Relaxed structures: Pnma SrHfO3(010) on Ibam Ba2ZnAs2(110)

3 cells of SrHfO3(010) on 2 of Ba2ZnAs2(110), with [101] along [1-11]; the film is strained by +4.0% and −5.0% in the plane and +0.6% along its normal. The learned potential PET-MAD placed the film on the substrate, for up to three pairs of terminations. DFT then relaxed up to 6 Å on each side of the interface, with the rest of the substrate held and the rest of the film rigid, and the same atoms of each slab alone.

The interface (32 As, 32 Ba, 30 Hf, 90 O, 30 Sr and 16 Zn atoms), relaxed in r2SCAN+rVV10:
230
Lattice="3.2715 7.5479 0 -9.8144 7.5479 0 0 0 57.6" pbc="T T F"
Ba -0.005 1.226 6.839
Ba -3.276 8.774 6.839
As -6.545 8.777 7.508
As -0.002 8.777 7.508
Ba -3.274 4.401 8.378
Ba -6.545 11.948 8.378
As -0.004 3.68 8.813
As -3.275 11.228 8.813
Zn -1.694 1.82 9.433
Zn -8.126 9.367 9.429
Zn -4.965 9.368 9.433
Zn -1.583 9.367 9.429
As -3.272 7.455 9.894
As -6.544 15.003 9.894
Ba -6.545 6.683 10.264
Ba -0.003 6.683 10.264
As -3.274 2.52 11.281
As -6.545 10.068 11.281
Ba 0 2.568 12.08
Ba -3.272 10.116 12.08
Ba -3.272 5.565 12.767
Ba -6.543 13.113 12.767
As -6.543 5.617 13.594
As 0 5.617 13.594
Ba -6.543 8.892 14.471
Ba 0 8.892 14.471
As 0 0.643 14.911
As -3.271 8.191 14.911
Zn -4.907 6.272 15.486
Zn -1.636 6.272 15.486
Zn 1.636 6.272 15.486
Zn -4.907 13.82 15.486
As -3.272 4.354 16.06
As -6.543 11.902 16.06
Ba 0 3.653 16.5
Ba -3.271 11.201 16.5
As -6.543 6.928 17.377
As 0 6.928 17.377
Ba -3.272 6.98 18.204
Ba -6.543 14.528 18.204
Ba -6.543 9.977 18.892
Ba 0 9.977 18.892
As 0 2.481 19.718
As -3.272 10.029 19.718
Ba -6.543 5.755 20.595
Ba 0 5.755 20.595
As -3.272 5.054 21.036
As -6.543 12.602 21.036
Zn -1.636 3.136 21.61
Zn -8.179 10.684 21.61
Zn -4.907 10.684 21.61
Zn -1.636 10.684 21.61
As -6.543 8.766 22.184
As 0 8.766 22.184
Ba 0 0.517 22.625
Ba -3.271 8.065 22.625
As 0 3.792 23.502
As -3.271 11.339 23.502
Ba -3.272 3.844 24.328
Ba -6.543 11.392 24.328
Ba -6.543 6.84 25.016
Ba 0 6.84 25.016
As -3.242 6.811 25.51
As -6.449 14.409 25.994
Ba -0.121 2.593 26.542
Ba -3.228 9.633 27.009
As -0.042 9.545 27.128
As -6.559 9.473 27.342
Zn -2.174 6.29 27.571
Zn 1.412 7.601 27.623
Zn -8.288 7.716 27.968
As 0.105 5.381 28.177
Zn -5.517 7.643 28.734
Ba -6.642 12.733 28.826
As -0.596 0.894 29.539
As -3.348 7.128 29.507
As -7.207 6.351 29.795
Ba -2.165 3.882 29.992
Ba -0.424 7.808 30.194
Ba -7.913 9.916 30.345
O -7.155 12.146 31.66
O 0.418 9.65 31.914
O -0.066 3.272 32.033
O -1.149 5.784 32.225
Hf -3.161 6.531 32.222
Hf -0.93 1.333 32.268
Hf -6.971 7.466 32.348
O -6.18 9.567 32.331
O -3.832 4.567 32.426
Hf 0.778 5.117 32.37
O -2.139 8.354 32.436
Hf -1.479 10.253 32.541
Hf -5.338 11.471 32.488
O -5.028 7.029 32.559
O -8.805 8.343 32.605
O 1.43 7.066 32.654
O -3.41 10.847 32.745
O -4.566 13.308 32.963
Sr -2.057 3.985 34.231
O -1.014 1.72 34.337
O 0.918 4.86 34.318
Sr -0.528 7.556 34.332
Sr -4.397 8.849 34.264
Sr -5.791 5.241 34.376
O -3.04 6.602 34.362
O -6.708 7.711 34.439
Sr -8.072 9.981 34.402
O -1.029 10.081 34.414
O -5.816 11.445 34.387
Sr -6.485 13.998 34.405
O -3.474 10.509 36.038
O -1.26 5.456 36.136
O 1.231 7.175 36.147
O -8.951 7.987 36.163
O -4.211 4.68 36.259
Hf -0.914 1.414 36.409
Hf 0.756 5.18 36.45
Hf -3.04 6.429 36.42
O -6.438 9.703 36.384
Hf -5.268 11.416 36.432
Hf -6.899 7.708 36.452
Hf -1.434 10.245 36.461
O -1.953 8.212 36.65
O -4.157 13.207 36.569
O 0.226 3.162 36.666
O -4.864 7.363 36.675
O -7.046 12.445 36.742
O -2.711 2.328 36.798
O -0.825 1.043 38.477
Sr -1.736 3.954 38.477
Sr -5.606 5.328 38.477
O 0.453 5.436 38.477
O -3.006 6.075 38.477
Sr -0.153 7.844 38.477
O -7.18 7.952 38.477
Sr -3.917 8.986 38.477
Sr -7.787 10.36 38.477
O -1.728 10.468 38.477
O -5.187 11.107 38.477
Sr -6.098 14.018 38.477
O -2.697 2.337 40.209
O -4.878 7.369 40.209
O -7.059 12.401 40.209
O 0.215 3.167 40.265
O -1.967 8.199 40.265
O -4.147 13.231 40.265
Hf -0.897 1.399 40.527
Hf 0.739 5.173 40.527
Hf -3.078 6.431 40.527
Hf -6.894 7.689 40.527
Hf -1.442 10.205 40.527
Hf -5.259 11.463 40.527
O -4.192 4.662 40.787
O -1.278 5.494 40.847
O 1.26 7.178 40.787
O -8.912 8.01 40.847
O -6.373 9.694 40.787
O -3.459 10.526 40.847
O -0.969 1.753 42.576
Sr -2.235 3.876 42.577
O 1.024 4.909 42.577
Sr -6.001 5.017 42.577
O -3.15 6.785 42.576
O -6.609 7.425 42.577
Sr -0.549 7.533 42.577
Sr -4.416 8.907 42.577
O -1.157 9.941 42.577
Sr -8.182 10.049 42.577
O -5.331 11.817 42.576
Sr -6.597 13.939 42.577
O -1.279 5.493 44.307
O -8.913 8.009 44.307
O -3.46 10.525 44.307
O -4.194 4.662 44.365
O 1.258 7.178 44.365
O -6.375 9.694 44.365
Hf -0.897 1.399 44.626
Hf 0.738 5.173 44.626
Hf -3.078 6.43 44.626
Hf -6.895 7.689 44.626
Hf -1.443 10.205 44.626
Hf -5.259 11.462 44.626
O -2.697 2.337 44.945
O 0.215 3.166 44.887
O -4.878 7.369 44.945
O -1.966 8.198 44.887
O -7.059 12.401 44.945
O -4.147 13.23 44.887
O -0.85 1.036 46.67
Sr -1.715 3.962 46.663
Sr -5.583 5.332 46.656
O 0.459 5.422 46.668
O -3.031 6.068 46.67
Sr -0.131 7.848 46.656
O -7.175 7.938 46.668
Sr -3.896 8.994 46.663
Sr -7.764 10.364 46.656
O -1.722 10.454 46.668
O -5.212 11.1 46.67
Sr -6.077 14.026 46.663
O -2.667 2.421 48.45
O 0.293 3.133 48.479
O -7.341 5.649 48.479
O -4.848 7.453 48.45
O -1.889 8.165 48.479
O -7.029 12.485 48.45
Hf -0.913 1.379 48.759
Hf 0.717 5.165 48.757
Hf -3.094 6.411 48.759
Hf -6.917 7.681 48.757
Hf -1.464 10.197 48.757
Hf -5.275 11.443 48.759
O -4.271 4.691 48.991
O -1.316 5.397 49.015
O 1.181 7.207 48.991
O -8.95 7.913 49.015
O -6.452 9.723 48.991
O -3.497 10.429 49.015
Sr -2.291 3.744 50.646
Sr -6.127 5.06 50.649
Sr -0.675 7.576 50.649
Sr -4.471 8.776 50.646
Sr -8.308 10.092 50.649
Sr -6.652 13.808 50.646
O -0.868 1.77 50.762
O 1.03 4.959 50.76
O -3.049 6.803 50.762
O -6.603 7.475 50.76
O -1.151 9.991 50.76
O -5.23 11.834 50.762

The strained slab of Pnma SrHfO3(010) alone (30 Hf, 90 O and 30 Sr atoms), relaxed in r2SCAN+rVV10:
150
Lattice="3.2715 7.5479 0 -9.8144 7.5479 0 0 0 32" pbc="T T F"
O -2.802 2.178 6.576
O -4.984 7.21 6.576
O -7.164 12.242 6.576
O -0.02 3.253 6.976
O -2.201 8.285 6.976
O -4.383 13.317 6.976
Hf -1.001 1.444 7.064
Hf 0.736 5.121 7.071
Hf -3.182 6.475 7.064
Hf -6.897 7.637 7.071
Hf -1.445 10.153 7.071
Hf -5.363 11.507 7.064
O -1.245 5.722 7.223
O -8.879 8.238 7.223
O -3.426 10.754 7.223
O -4.042 4.598 7.296
O 1.41 7.113 7.296
O -6.223 9.629 7.296
Sr -2.163 3.951 8.888
Sr -5.976 5.017 8.939
Sr -0.524 7.533 8.939
Sr -4.344 8.983 8.888
Sr -8.157 10.049 8.939
Sr -6.525 14.015 8.888
O -1.106 1.695 9.016
O 1.021 4.933 9.014
O -3.287 6.727 9.016
O -6.613 7.449 9.014
O -1.16 9.965 9.014
O -5.468 11.759 9.016
O -1.292 5.514 10.697
O -8.926 8.03 10.697
O -3.473 10.546 10.697
O -4.215 4.664 10.83
O 1.237 7.18 10.83
O -6.396 9.696 10.83
Hf -0.915 1.398 11.072
Hf 0.737 5.191 11.073
Hf -3.096 6.43 11.072
Hf -6.896 7.706 11.073
Hf -1.444 10.222 11.073
Hf -5.277 11.462 11.072
O 0.179 3.176 11.309
O -2.002 8.208 11.309
O -4.183 13.24 11.309
O -2.718 2.328 11.418
O -4.899 7.36 11.418
O -7.08 12.392 11.418
O -0.84 1.041 13.105
Sr -1.752 3.952 13.106
Sr -5.621 5.326 13.105
O 0.438 5.434 13.105
O -3.021 6.073 13.105
Sr -0.169 7.842 13.105
O -7.196 7.95 13.105
Sr -3.933 8.984 13.106
Sr -7.802 10.358 13.105
O -1.743 10.466 13.105
O -5.202 11.105 13.105
Sr -6.114 14.016 13.106
O -2.712 2.335 14.837
O -4.893 7.367 14.837
O -7.074 12.399 14.837
O 0.199 3.165 14.893
O -1.982 8.197 14.893
O -4.163 13.229 14.893
Hf -0.913 1.397 15.155
Hf 0.724 5.171 15.155
Hf -3.094 6.429 15.155
Hf -6.91 7.687 15.155
Hf -1.457 10.203 15.155
Hf -5.275 11.461 15.155
O -4.207 4.66 15.415
O 1.245 7.176 15.415
O -6.388 9.692 15.415
O -1.294 5.492 15.475
O -8.927 8.008 15.475
O -3.475 10.524 15.475
O -0.985 1.751 17.204
Sr -2.25 3.873 17.205
O 1.009 4.907 17.205
Sr -6.016 5.015 17.205
O -3.166 6.783 17.204
O -6.625 7.423 17.205
Sr -0.564 7.531 17.205
Sr -4.431 8.905 17.205
O -1.172 9.939 17.205
Sr -8.197 10.047 17.205
O -5.347 11.815 17.204
Sr -6.612 13.937 17.205
O -1.294 5.491 18.935
O -8.928 8.007 18.935
O -3.475 10.523 18.935
O -4.21 4.66 18.994
O 1.243 7.176 18.994
O -6.391 9.692 18.994
Hf -0.912 1.397 19.254
Hf 0.723 5.171 19.254
Hf -3.094 6.428 19.254
Hf -6.911 7.687 19.254
Hf -1.458 10.203 19.254
Hf -5.274 11.46 19.254
O 0.199 3.164 19.516
O -1.982 8.196 19.516
O -4.162 13.228 19.516
O -2.712 2.335 19.573
O -4.893 7.367 19.573
O -7.074 12.399 19.573
O -0.866 1.034 21.298
Sr -1.731 3.96 21.291
Sr -5.599 5.33 21.284
O 0.443 5.42 21.296
O -3.047 6.066 21.298
Sr -0.146 7.846 21.284
O -7.19 7.936 21.296
Sr -3.912 8.992 21.291
Sr -7.78 10.362 21.284
O -1.738 10.452 21.296
O -5.228 11.098 21.298
Sr -6.093 14.024 21.291
O -2.683 2.419 23.079
O 0.277 3.131 23.107
O -4.864 7.451 23.079
O -1.904 8.163 23.107
O -7.045 12.483 23.079
O -4.085 13.195 23.107
Hf -0.929 1.377 23.387
Hf 0.701 5.163 23.386
Hf -3.11 6.409 23.387
Hf -6.932 7.679 23.386
Hf -1.479 10.195 23.386
Hf -5.291 11.441 23.387
O -4.286 4.689 23.619
O -1.332 5.395 23.643
O 1.166 7.205 23.619
O -8.965 7.911 23.643
O -6.467 9.721 23.619
O -3.512 10.427 23.643
Sr -2.306 3.742 25.274
Sr -6.143 5.058 25.277
Sr -0.69 7.574 25.277
Sr -4.487 8.774 25.274
Sr -8.323 10.09 25.277
Sr -6.668 13.806 25.274
O -0.884 1.768 25.39
O 1.015 4.957 25.388
O -3.065 6.801 25.39
O -6.618 7.473 25.388
O -1.166 9.989 25.388
O -5.246 11.832 25.39

The interface (32 As, 32 Ba, 30 Hf, 90 O, 30 Sr and 16 Zn atoms), relaxed in r2SCAN+rVV10:
230
Lattice="3.2715 7.5479 0 -9.8144 7.5479 0 0 0 57.6" pbc="T T F"
Ba -0.005 1.226 6.612
Ba -3.276 8.774 6.612
As -6.545 8.777 7.282
As -0.002 8.777 7.282
Ba -3.274 4.401 8.152
Ba -6.545 11.948 8.152
As -0.004 3.68 8.586
As -3.275 11.228 8.586
Zn -1.694 1.82 9.206
Zn -8.126 9.367 9.202
Zn -4.965 9.368 9.206
Zn -1.583 9.367 9.202
As -3.272 7.455 9.667
As -6.544 15.003 9.667
Ba -6.545 6.683 10.038
Ba -0.003 6.683 10.038
As -3.274 2.52 11.054
As -6.545 10.068 11.054
Ba 0 2.568 11.853
Ba -3.272 10.116 11.853
Ba -3.272 5.565 12.54
Ba -6.543 13.113 12.54
As -6.543 5.617 13.367
As 0 5.617 13.367
Ba -6.543 8.892 14.244
Ba 0 8.892 14.244
As 0 0.643 14.685
As -3.271 8.191 14.685
Zn -4.907 6.272 15.259
Zn -1.636 6.272 15.259
Zn 1.636 6.272 15.259
Zn -4.907 13.82 15.259
As -3.272 4.354 15.833
As -6.543 11.902 15.833
Ba 0 3.653 16.274
Ba -3.271 11.201 16.274
As -6.543 6.928 17.151
As 0 6.928 17.151
Ba -3.272 6.98 17.977
Ba -6.543 14.528 17.977
Ba -6.543 9.977 18.665
Ba 0 9.977 18.665
As 0 2.481 19.491
As -3.272 10.029 19.491
Ba -6.543 5.755 20.369
Ba 0 5.755 20.369
As -3.272 5.054 20.809
As -6.543 12.602 20.809
Zn -1.636 3.136 21.383
Zn -8.179 10.684 21.383
Zn -4.907 10.684 21.383
Zn -1.636 10.684 21.383
As -6.543 8.766 21.957
As 0 8.766 21.957
Ba 0 0.517 22.398
Ba -3.271 8.065 22.398
As 0 3.792 23.275
As -3.271 11.339 23.275
Ba -3.272 3.844 24.102
Ba -6.543 11.392 24.102
Ba -6.543 6.84 24.789
Ba 0 6.84 24.789
As -3.321 6.841 25.591
As -6.481 14.438 25.641
Ba 0.053 2.688 26.561
Ba -3.286 10.284 26.7
As -0.045 9.485 26.826
As -6.49 9.56 26.948
Zn -1.692 7.534 27.38
Zn 1.665 7.64 27.422
Zn -4.884 7.51 27.489
Zn -8.146 7.629 27.543
As 0.025 5.67 28.017
As -6.548 5.778 28.372
Ba -3.161 4.864 28.459
Ba -6.58 12.714 28.658
As -0.08 0.83 29.319
As -3.199 8.079 29.335
Ba -0.111 8.142 29.963
Ba -6.399 8.594 30.056
O -2.538 3.722 32.111
Sr -0.043 4.357 32.159
O -0.277 6.82 32.167
O -6.726 13.259 32.241
Sr -3.972 5.691 32.251
O -4.826 8.649 32.271
O -7.93 9.196 32.26
Sr -2.453 9.464 32.259
O -2.945 11.885 32.296
Sr -7.703 6.595 32.369
Sr 2.097 7.98 32.379
Sr -5.927 10.788 32.596
O -0.644 2.309 33.827
O -2.858 7.308 33.83
O -0.404 9.088 33.934
O -8.047 11.522 34.034
Hf -2.48 3.237 34.094
O -5.845 6.524 34.056
Hf -0.801 7.039 34.137
Hf -8.434 9.494 34.212
O -5.034 12.334 34.224
Hf -4.68 8.227 34.276
Hf -2.984 12.019 34.321
Hf -6.889 13.216 34.332
O -1.284 5.018 34.397
O -9.048 7.491 34.39
O -4.216 4.273 34.512
O -3.503 10.007 34.526
O 1.241 6.783 34.559
O -6.404 9.287 34.681
O -2.373 2.918 36.26
Sr 0.413 4.602 36.294
Sr -3.216 5.752 36.3
Sr -7.151 7.164 36.331
O -1.062 7.24 36.273
O -4.551 7.851 36.32
Sr 2.145 8.323 36.335
O -8.759 9.705 36.301
Sr -1.644 9.66 36.31
O -6.807 12.876 36.342
Sr -5.421 10.819 36.39
O -3.239 12.295 36.356
O -4.248 4.149 38.041
O 1.204 6.665 38.041
O -6.429 9.181 38.041
O -1.337 4.979 38.097
O -8.971 7.495 38.097
O -3.518 10.011 38.097
Hf -2.449 3.211 38.359
Hf -0.812 6.985 38.359
Hf -4.63 8.243 38.359
Hf -8.446 9.501 38.359
Hf -2.993 12.017 38.359
Hf -6.811 13.275 38.359
O -5.744 6.474 38.619
O -0.291 8.99 38.619
O -7.925 11.506 38.619
O -0.649 2.274 38.679
O -2.83 7.306 38.679
O -5.011 12.338 38.679
O -2.521 3.565 40.408
Sr 0.081 4.313 40.409
Sr -3.787 5.688 40.409
O -0.528 6.721 40.409
Sr -7.553 6.829 40.409
Sr 1.666 8.204 40.409
O -4.702 8.597 40.408
O -8.161 9.237 40.409
Sr -2.1 9.345 40.409
Sr -5.968 10.72 40.409
O -2.709 11.753 40.409
O -6.883 13.629 40.408
O -0.65 2.273 42.139
O -2.831 7.305 42.139
O -5.012 12.337 42.139
O -5.746 6.474 42.198
O -0.293 8.99 42.198
O -7.927 11.506 42.198
Hf -2.449 3.211 42.458
Hf -0.814 6.985 42.458
Hf -4.63 8.242 42.458
Hf -8.447 9.501 42.458
Hf -2.995 12.017 42.458
Hf -6.811 13.274 42.458
O -1.337 4.978 42.719
O -8.97 7.494 42.719
O -3.518 10.01 42.719
O -4.249 4.149 42.777
O 1.204 6.665 42.777
O -6.43 9.181 42.777
O -2.376 2.855 44.508
Sr 0.476 4.625 44.508
Sr -3.288 5.766 44.508
Sr -7.158 7.14 44.508
O -1.098 7.248 44.508
O -4.557 7.887 44.508
Sr 2.164 8.282 44.508
Sr -1.705 9.656 44.508
O -8.732 9.764 44.508
Sr -5.469 10.798 44.508
O -3.279 12.28 44.508
O -6.738 12.919 44.508
O -4.248 4.149 46.239
O 1.204 6.665 46.239
O -6.429 9.181 46.239
O -1.337 4.979 46.296
O -8.971 7.495 46.296
O -3.518 10.011 46.296
Hf -2.441 3.209 46.545
Hf -0.799 7.004 46.544
Hf -4.622 8.241 46.545
Hf -8.432 9.52 46.544
Hf -2.98 12.036 46.544
Hf -6.803 13.273 46.545
O -5.762 6.481 46.784
O -0.31 8.997 46.784
O -7.943 11.513 46.784
O -0.651 2.271 46.91
O -2.832 7.303 46.91
O -5.013 12.335 46.91
O -2.607 3.514 48.598
O -0.529 6.753 48.6
O -4.788 8.546 48.598
O -8.162 9.269 48.6
O -2.71 11.785 48.6
O -6.969 13.578 48.598
Sr 0.126 4.317 48.679
Sr -3.706 5.749 48.738
Sr -7.507 6.833 48.679
Sr 1.747 8.265 48.738
Sr -2.055 9.35 48.679
Sr -5.886 10.781 48.738
O -5.597 6.425 50.327
O -0.144 8.941 50.327
O -7.777 11.457 50.327
O -0.603 2.482 50.396
O -2.784 7.514 50.396
O -4.965 12.546 50.396
Hf -0.804 6.929 50.548
Hf -8.437 9.445 50.548
Hf -2.985 11.961 50.548
Hf -2.53 3.255 50.554
Hf -4.711 8.287 50.554
Hf -6.892 13.319 50.554
O -1.516 5.054 50.658
O -9.149 7.57 50.658
O -3.697 10.086 50.658
O -4.319 4.035 50.991
O 1.134 6.551 50.991
O -6.5 9.067 50.991

The strained slab of Pnma SrHfO3(010) alone (30 Hf, 90 O and 30 Sr atoms), relaxed in r2SCAN+rVV10:
150
Lattice="3.2715 7.5479 0 -9.8144 7.5479 0 0 0 32" pbc="T T F"
O -2.42 3.566 6.614
O -0.529 6.773 6.616
O -4.601 8.598 6.614
O -8.162 9.289 6.616
O -2.71 11.805 6.616
O -6.782 13.63 6.614
Sr -0.046 4.356 6.737
Sr -3.841 5.554 6.746
Sr -7.679 6.872 6.737
Sr 1.612 8.069 6.746
Sr -2.227 9.388 6.737
Sr -6.021 10.585 6.746
O -0.688 2.171 8.371
O -5.825 6.502 8.392
O -2.869 7.202 8.371
O -0.373 9.018 8.392
O -8.006 11.534 8.392
O -5.05 12.234 8.371
Hf -2.465 3.186 8.622
Hf -0.836 6.975 8.625
Hf -4.646 8.218 8.622
Hf -8.47 9.491 8.625
Hf -3.018 12.007 8.625
Hf -6.827 13.25 8.622
O -4.216 4.231 8.923
O -1.256 4.944 8.894
O 1.236 6.747 8.923
O -8.889 7.46 8.894
O -6.397 9.263 8.923
O -3.437 9.976 8.894
O -2.394 2.851 10.702
Sr 0.504 4.633 10.725
Sr -3.263 5.771 10.719
Sr -7.129 7.149 10.725
O -1.082 7.235 10.704
O -4.575 7.883 10.702
Sr 2.19 8.287 10.719
Sr -1.677 9.665 10.725
O -8.715 9.751 10.704
Sr -5.444 10.803 10.719
O -3.262 12.267 10.704
O -6.756 12.915 10.702
O -4.245 4.148 12.433
O 1.208 6.664 12.433
O -6.425 9.18 12.433
O -1.333 4.978 12.49
O -8.967 7.494 12.49
O -3.514 10.01 12.49
Hf -2.445 3.21 12.751
Hf -0.809 6.984 12.752
Hf -4.626 8.242 12.751
Hf -8.442 9.5 12.752
Hf -2.99 12.016 12.752
Hf -6.807 13.274 12.751
O -5.74 6.473 13.011
O -0.288 8.989 13.011
O -7.921 11.505 13.011
O -0.645 2.273 13.071
O -2.826 7.305 13.071
O -5.007 12.337 13.071
O -2.517 3.564 14.801
Sr 0.084 4.312 14.801
Sr -3.783 5.686 14.802
O -0.524 6.72 14.801
Sr -7.549 6.828 14.801
Sr 1.67 8.203 14.802
O -4.698 8.596 14.801
O -8.157 9.236 14.801
Sr -2.097 9.344 14.801
Sr -5.964 10.718 14.802
O -2.705 11.752 14.801
O -6.879 13.628 14.801
O -0.646 2.272 16.532
O -2.827 7.304 16.532
O -5.008 12.336 16.532
O -5.742 6.473 16.59
O -0.29 8.989 16.59
O -7.923 11.505 16.59
Hf -2.445 3.21 16.851
Hf -0.81 6.984 16.851
Hf -4.626 8.242 16.851
Hf -8.443 9.5 16.851
Hf -2.991 12.016 16.851
Hf -6.807 13.273 16.851
O -1.333 4.977 17.112
O -8.967 7.493 17.112
O -3.514 10.009 17.112
O -4.245 4.148 17.17
O 1.207 6.664 17.17
O -6.426 9.18 17.17
O -2.373 2.854 18.9
Sr 0.48 4.623 18.9
Sr -3.284 5.765 18.901
Sr -7.154 7.139 18.9
O -1.095 7.247 18.9
O -4.554 7.886 18.9
Sr 2.168 8.281 18.901
Sr -1.701 9.655 18.9
O -8.728 9.763 18.9
Sr -5.465 10.797 18.901
O -3.276 12.279 18.9
O -6.735 12.918 18.9
O -4.245 4.148 20.632
O 1.208 6.664 20.632
O -6.425 9.18 20.632
O -1.333 4.978 20.688
O -8.967 7.494 20.688
O -3.514 10.01 20.688
Hf -2.437 3.208 20.938
Hf -0.795 7.003 20.937
Hf -4.618 8.24 20.938
Hf -8.429 9.519 20.937
Hf -2.976 12.035 20.937
Hf -6.799 13.272 20.938
O -5.758 6.48 21.176
O -0.306 8.996 21.176
O -7.939 11.512 21.176
O -0.647 2.271 21.303
O -2.828 7.302 21.303
O -5.009 12.334 21.303
O -2.603 3.513 22.991
O -0.525 6.752 22.993
O -4.784 8.545 22.991
O -8.158 9.268 22.993
O -2.706 11.784 22.993
O -6.965 13.577 22.991
Sr 0.13 4.316 23.071
Sr -3.702 5.748 23.131
Sr -7.504 6.833 23.071
Sr 1.751 8.264 23.131
Sr -2.051 9.348 23.071
Sr -5.883 10.78 23.131
O -5.593 6.424 24.719
O -0.14 8.94 24.719
O -7.774 11.456 24.719
O -0.599 2.481 24.789
O -2.78 7.513 24.789
O -4.961 12.545 24.789
Hf -2.526 3.254 24.946
Hf -0.8 6.928 24.941
Hf -4.707 8.286 24.946
Hf -8.434 9.444 24.941
Hf -2.981 11.96 24.941
Hf -6.888 13.318 24.946
O -1.512 5.053 25.051
O -9.146 7.569 25.051
O -3.693 10.085 25.051
O -4.315 4.034 25.384
O 1.138 6.55 25.384
O -6.496 9.066 25.384
